Relaxed surfaces of YB2C2 (P4/mbm)

Miller indices refer to the conventional cell with roughly a = 5.3 Å, c = 3.6 Å. A slab's termination, or an adsorbate's site, needn't be the most stable one. Unless it was free, the lattice is the bulk crystal's, which may come from another functional.

A (001) slab (16 B, 16 C and 8 Y atoms), relaxed in RPBE:
40
Lattice="7.6041 0 0 0 7.6041 0 0 0 22.531" pbc="T T F"
Y 0 0 7.867
Y 3.802 0 7.867
B 5.703 2.931 9.361
B 1.901 4.673 9.361
C 1.901 0.708 9.478
B 5.703 0.833 9.517
B 0.859 1.942 9.453
B 2.943 1.942 9.453
C 4.472 1.864 9.45
C 6.934 1.864 9.45
C 1.901 3.164 9.495
C 5.703 4.44 9.495
C 0.67 5.74 9.45
C 3.132 5.74 9.45
B 4.661 5.662 9.453
B 6.745 5.662 9.453
B 1.901 6.771 9.517
C 5.703 6.896 9.478
Y 0 3.802 11.122
Y 3.802 3.802 11.122
Y 0 0 11.409
Y 3.802 0 11.409
C 1.901 0.638 13.036
B 5.703 2.969 13.014
B 1.901 4.635 13.014
C 5.703 6.966 13.036
B 0.859 1.86 13.078
B 2.943 1.86 13.078
C 4.472 1.938 13.081
C 6.934 1.938 13.081
C 1.901 3.094 13.053
C 5.703 4.51 13.053
C 0.67 5.666 13.081
C 3.132 5.666 13.081
B 4.661 5.744 13.078
B 6.745 5.744 13.078
B 5.703 0.871 13.17
B 1.901 6.733 13.17
Y 0 3.802 14.664
Y 3.802 3.802 14.664

A (001) slab with CO added as an adsorbate (16 B, 17 C, 1 O and 8 Y atoms), relaxed in RPBE with the first 22 atoms held:
42
Lattice="7.6041 0 0 0 7.6041 0 0 0 22.531" pbc="T T F"
Y 0 0 6.617
Y 3.802 0 6.617
B 5.703 2.931 8.111
B 1.901 4.673 8.111
C 1.901 0.708 8.228
B 0.859 1.942 8.203
B 2.943 1.942 8.203
C 4.472 1.864 8.2
C 6.934 1.864 8.2
C 1.901 3.164 8.245
C 5.703 4.44 8.245
C 0.67 5.74 8.2
C 3.132 5.74 8.2
B 4.661 5.662 8.203
B 6.745 5.662 8.203
C 5.703 6.896 8.228
B 5.703 0.833 8.267
B 1.901 6.771 8.267
Y 0 3.802 9.872
Y 3.802 3.802 9.872
Y 0 0 10.159
Y 3.802 0 10.159
C 1.899 0.656 11.721
C 1.901 3.112 11.707
B 1.902 4.656 11.682
B 0.858 1.873 11.782
B 2.941 1.873 11.782
C 4.474 1.93 11.845
C 6.93 1.931 11.843
B 5.701 2.974 11.826
C 0.675 5.689 11.776
C 3.126 5.692 11.778
B 6.749 5.742 11.844
C 5.703 6.957 11.788
B 5.703 0.864 11.918
C 5.7 4.513 11.896
B 4.653 5.745 11.853
B 1.9 6.754 11.863
Y 0.17 3.831 13.414
Y 3.631 3.821 13.429
C 1.805 3.867 15.038
O 2.907 3.92 15.625
